Relaxed surfaces of PtSiS (Pbca)

Miller indices refer to the conventional cell with roughly a = 5.8 Å, b = 5.8 Å, c = 11.8 Å. A slab's termination, or an adsorbate's site, needn't be the most stable one. Unless it was free, the lattice is the bulk crystal's, which may come from another functional.

A (001) slab (8 Pt, 8 S and 8 Si atoms), relaxed in r2SCAN+rVV10:
24
Lattice="5.7881 0 0 0 5.8114 0 0 0 24.2125" pbc="T T F"
S 5.155 0.565 7.091
S 3.528 3.471 7.091
Pt 2.871 1.23 7.804
Pt 0.023 4.136 7.804
Si 0.628 1.882 8.291
Si 2.266 4.787 8.291
Si 3.559 1.004 10.002
Si 5.123 3.91 10.002
Pt 5.73 1.728 10.576
Pt 2.952 4.634 10.576
S 2.244 2.308 11.18
S 0.65 5.214 11.18
S 5.138 2.308 13.033
S 3.544 5.214 13.033
Pt 2.836 1.728 13.637
Pt 0.058 4.634 13.637
Si 0.665 1.004 14.211
Si 2.229 3.91 14.211
Si 3.522 1.882 15.922
Si 5.16 4.787 15.922
Pt 5.765 1.23 16.408
Pt 2.917 4.136 16.408
S 2.261 0.565 17.122
S 0.633 3.471 17.122
